Relaxed structures from a DFT study of the aqueous equilibrium C6H20N4²⁺ ⇌ C6H19N4⁺ + H⁺; ligand, in any protonation state: triethylenetetramine

They can include metastable forms and fragments. Learned potentials proposed many of the starting structures.

A dissolved species (6 C, 20 H and 4 N atoms, charge +2, singlet), relaxed in B3LYP-D4 in a continuum of water:
30
pbc="F F F"
N -1.788 -0.926 -1.263
C -1.125 -0.193 -2.348
C 0.314 -0.645 -2.526
N 1.114 -0.564 -1.266
C 1.379 0.793 -0.704
C 2.04 0.621 0.662
N 1.265 -0.267 1.529
C 0.434 0.366 2.548
C -0.896 0.904 2.04
N -1.763 -0.173 1.476
H -1.75 -1.934 -1.441
H -2.782 -0.687 -1.253
H -1.173 0.883 -2.124
H -1.617 -0.338 -3.326
H 0.352 -1.698 -2.839
H 0.824 -0.034 -3.282
H 0.656 -1.102 -0.509
H 2.023 1.336 -1.408
H 0.416 1.312 -0.626
H 2.181 1.622 1.107
H 3.041 0.185 0.516
H 1.882 -0.941 1.974
H 0.953 1.214 3.038
H 0.232 -0.383 3.33
H -1.44 1.361 2.877
H -0.77 1.664 1.258
H -1.744 -1.016 2.064
H -1.53 -0.464 0.478
H 2.015 -1.036 -1.427
H -2.742 0.139 1.445

A dissolved species (6 C, 20 H and 4 N atoms, charge +2, singlet), relaxed in B3LYP-D4 in a continuum of water:
30
pbc="F F F"
N -2.078 -0.861 0.818
C -2.457 0.565 0.592
C -2.268 0.968 -0.864
N -0.949 0.635 -1.388
C 0.155 1.471 -0.931
C 1.471 0.866 -1.404
N 1.532 -0.597 -1.054
C 2.376 -0.994 0.118
C 1.832 -0.54 1.46
N 0.55 -1.181 1.778
H -2.544 -1.234 1.654
H -2.351 -1.46 0.029
H -3.51 0.693 0.873
H -1.844 1.167 1.277
H -2.502 2.049 -0.938
H -3.01 0.434 -1.478
H -0.986 0.638 -2.408
H 0.133 1.522 0.167
H 0.103 2.512 -1.304
H 2.338 1.37 -0.959
H 1.549 0.929 -2.497
H 1.877 -1.116 -1.87
H 3.375 -0.574 -0.053
H 2.449 -2.091 0.084
H 1.699 0.552 1.478
H 2.613 -0.776 2.203
H 0.68 -2.194 1.853
H 0.245 -0.874 2.706
H -1.027 -0.971 0.99
H 0.548 -0.907 -0.934

A dissolved species (6 C, 20 H and 4 N atoms, charge +2, singlet), relaxed in B3LYP-D4 in a continuum of water:
30
pbc="F F F"
N 1.502 1.04 -1.612
C 1.082 -0.027 -2.571
C 0.869 -1.362 -1.875
N -0.233 -1.281 -0.927
C -0.331 -2.305 0.109
C -1.032 -1.682 1.322
N -0.365 -0.367 1.558
C -1.167 0.763 2.103
C -0.466 2.079 1.8
N -0.303 2.269 0.349
H 1.737 1.905 -2.115
H 0.769 1.303 -0.894
H 1.87 -0.113 -3.331
H 0.162 0.323 -3.06
H 0.719 -2.129 -2.658
H 1.784 -1.637 -1.325
H -1.123 -1.17 -1.416
H -0.876 -3.213 -0.201
H 0.689 -2.611 0.391
H -2.088 -1.475 1.099
H -0.966 -2.305 2.222
H -0.065 -0.109 0.587
H -2.151 0.724 1.615
H -1.3 0.616 3.182
H -1.053 2.884 2.274
H 0.532 2.086 2.267
H -1.221 2.376 -0.091
H 0.189 3.149 0.181
H 0.491 -0.494 2.113
H 2.346 0.761 -1.095

A dissolved species (6 C, 20 H and 4 N atoms, charge +2, singlet), relaxed in B3LYP-D4 in a continuum of water:
30
pbc="F F F"
N 1.024 1.003 -1.963
C 1.739 -0.295 -1.757
C 0.804 -1.492 -1.88
N -0.193 -1.539 -0.814
C 0.182 -2.231 0.421
C -0.545 -1.567 1.592
N -0.264 -0.108 1.47
C -1.245 0.88 1.992
C -0.913 2.25 1.419
N -0.879 2.206 -0.053
H 1.695 1.78 -2.015
H 0.504 1.002 -2.851
H 2.209 -0.25 -0.765
H 2.53 -0.353 -2.515
H 0.277 -1.437 -2.846
H 1.432 -2.401 -1.911
H -1.083 -1.887 -1.165
H -0.05 -3.309 0.407
H 1.269 -2.13 0.566
H -1.632 -1.699 1.509
H -0.206 -1.932 2.57
H -0.222 0.023 0.437
H -2.241 0.545 1.668
H -1.207 0.879 3.089
H -1.653 2.969 1.812
H 0.078 2.571 1.777
H -1.82 2.037 -0.419
H -0.602 3.123 -0.411
H 0.675 0.103 1.834
H 0.339 1.26 -1.199

A dissolved species with 12 outer waters (6 C, 44 H, 4 N and 12 O atoms, charge +2, singlet), relaxed in B3LYP-D4 in a continuum of water:
66
pbc="F F F"
N -1.311 0.806 -2.23
C -0.366 1.456 -3.143
C 1.034 0.88 -2.99
N 1.487 0.842 -1.569
C 1.589 2.161 -0.885
C 2.078 1.999 0.548
N 1.239 1.119 1.375
C 0.172 1.768 2.15
C -1.052 2.221 1.363
N -1.725 1.116 0.627
H -1.42 -0.181 -2.472
H -2.236 1.225 -2.341
H -0.362 2.535 -2.928
H -0.642 1.345 -4.207
H 1.074 -0.159 -3.349
H 1.764 1.471 -3.559
H 0.838 0.244 -1.042
H 2.302 2.772 -1.456
H 0.608 2.645 -0.93
H 2.158 3.01 0.988
H 3.091 1.572 0.532
H 1.855 0.666 2.05
H 0.553 2.66 2.681
H -0.152 1.047 2.917
H -1.776 2.636 2.078
H -0.815 3.011 0.638
H -1.712 0.227 1.167
H -1.319 0.945 -0.327
H 2.422 0.355 -1.531
H -2.726 1.329 0.45
O -4.244 -1.588 0.682
H -3.883 -1.888 -0.184
H -4.44 -0.638 0.536
O 0.453 -1.485 0.72
H 0.733 -0.538 0.869
H -0.388 -1.562 1.233
O 2.547 -2.893 1.721
H 1.733 -2.423 1.401
H 2.405 -3.027 2.671
O -0.435 -2.431 -1.682
H -0.064 -2.019 -0.861
H 0.045 -2.02 -2.416
O -4.608 -0.019 -2.548
H -4.032 -0.803 -2.381
H -4.221 0.426 -3.317
O -4.499 1.134 -0.081
H -4.58 0.845 -1.025
H -5.263 1.703 0.094
O 4.402 -0.933 1.126
H 3.783 -1.654 1.394
H 5.306 -1.285 1.286
O -3.149 -2.247 -1.802
H -3.447 -3.081 -2.196
H -2.157 -2.301 -1.78
O 3.964 -0.393 -1.478
H 3.982 -1.235 -1.957
H 4.15 -0.628 -0.528
O -1.905 -1.425 2.06
H -2.799 -1.549 1.653
H -2.037 -1.186 3.005
O 6.981 -1.923 1.569
H 7.53 -1.317 2.091
H 7.478 -2.051 0.746
O -2.186 -0.719 4.732
H -1.335 -0.772 5.195
H -2.467 0.202 4.85

A dissolved species with 12 outer waters (6 C, 44 H, 4 N and 12 O atoms, charge +2, singlet), relaxed in B3LYP-D4 in a continuum of water:
66
pbc="F F F"
N -1.43 0.908 -1.378
C -0.548 1.433 -2.424
C 0.723 0.606 -2.524
N 1.426 0.466 -1.215
C 2.045 1.705 -0.675
C 2.692 1.464 0.682
N 1.782 0.963 1.721
C 1.006 1.96 2.471
C -0.267 2.468 1.804
N -1.209 1.378 1.42
H -1.713 -0.05 -1.595
H -2.295 1.451 -1.354
H -0.314 2.482 -2.19
H -1.015 1.424 -3.425
H 0.491 -0.417 -2.853
H 1.429 1.05 -3.237
H 0.762 0.09 -0.527
H 2.807 2.03 -1.396
H 1.271 2.479 -0.626
H 3.17 2.413 0.988
H 3.494 0.719 0.564
H 2.365 0.48 2.405
H 1.618 2.85 2.711
H 0.727 1.491 3.427
H -0.782 3.125 2.518
H -0.064 3.055 0.899
H -1.12 0.548 2.017
H -1.094 1.083 0.408
H 2.142 -0.299 -1.334
H -2.201 1.68 1.484
O -2.411 -2.185 -0.567
H -1.46 -2.307 -0.802
H -2.832 -3.034 -0.771
O 4.483 -2.172 0.552
H 4.74 -1.285 0.848
H 3.889 -2.517 1.267
O -4.044 1.607 1.351
H -4.236 0.969 0.609
H -4.709 2.309 1.292
O 4.353 -1.958 -4.006
H 3.802 -2.248 -4.75
H 4.709 -1.1 -4.29
O -3.687 -0.064 3.497
H -3.885 0.606 2.8
H -3.215 0.426 4.189
O -1.983 -1.839 2.212
H -2.592 -1.198 2.649
H -2.277 -1.915 1.278
O -4.458 -0.231 -0.572
H -3.711 -0.866 -0.589
H -4.465 0.18 -1.466
O 0.303 -2.675 -0.804
H 0.481 -2.302 0.095
H 1.121 -2.473 -1.301
O 0.663 -1.612 1.683
H -0.279 -1.612 1.985
H 0.958 -0.665 1.622
O -4.5 0.959 -3.1
H -4.438 1.925 -3.032
H -3.709 0.704 -3.602
O 2.741 -3.173 2.405
H 1.934 -2.619 2.243
H 2.982 -3.013 3.33
O 2.894 -1.814 -1.651
H 3.428 -1.864 -2.476
H 3.511 -1.982 -0.896

A dissolved species with 12 outer waters (6 C, 44 H, 4 N and 12 O atoms, charge +2, singlet), relaxed in B3LYP-D4 in a continuum of water:
66
pbc="F F F"
N -1.348 1.295 -1.54
C -0.352 1.923 -2.413
C 0.906 1.071 -2.491
N 1.44 0.717 -1.143
C 2.019 1.844 -0.36
C 2.505 1.382 1.007
N 1.467 0.783 1.859
C 0.699 1.701 2.709
C -0.391 2.512 2.021
N -1.424 1.679 1.352
H -1.632 0.389 -1.919
H -2.194 1.867 -1.51
H -0.121 2.923 -2.014
H -0.706 2.066 -3.449
H 0.693 0.117 -2.992
H 1.702 1.587 -3.044
H 0.676 0.292 -0.602
H 2.866 2.238 -0.939
H 1.263 2.631 -0.285
H 2.977 2.254 1.498
H 3.291 0.625 0.864
H 1.949 0.147 2.495
H 1.364 2.429 3.212
H 0.231 1.09 3.497
H -0.898 3.113 2.788
H 0.011 3.207 1.273
H -1.707 0.859 1.925
H -1.148 1.356 0.395
H 2.162 -0.04 -1.264
H -2.293 2.236 1.196
O -3.878 3.006 0.817
H -3.795 3.816 0.292
H -4.232 2.325 0.191
O -0.962 -2.614 3.332
H -0.41 -2.547 4.125
H -0.372 -2.35 2.576
O -0.863 -2.1 -1.114
H -1.392 -2.917 -1.014
H -0.19 -2.279 -1.817
O -2.875 -3.912 -0.225
H -3.506 -4.302 -0.847
H -3.239 -3.024 -0.016
O -2.588 -0.535 2.771
H -3.285 -0.379 3.426
H -2.045 -1.293 3.111
O 0.49 -1.763 1.221
H 0.686 -0.796 1.345
H -0.013 -1.849 0.371
O 3.166 -1.407 -1.55
H 4.078 -1.299 -1.908
H 3.241 -1.9 -0.694
O 1.123 -2.586 -2.934
H 1.005 -2.107 -3.768
H 1.914 -2.171 -2.508
O -3.264 -1.135 0.177
H -2.4 -1.135 -0.276
H -3.06 -0.932 1.122
O 5.709 -1.104 -2.58
H 5.964 -0.178 -2.721
H 5.806 -1.518 -3.452
O 3.004 -2.741 0.821
H 2.087 -2.415 1.019
H 3.557 -2.389 1.535
O -4.754 0.96 -0.779
H -4.504 1.087 -1.706
H -4.21 0.192 -0.469
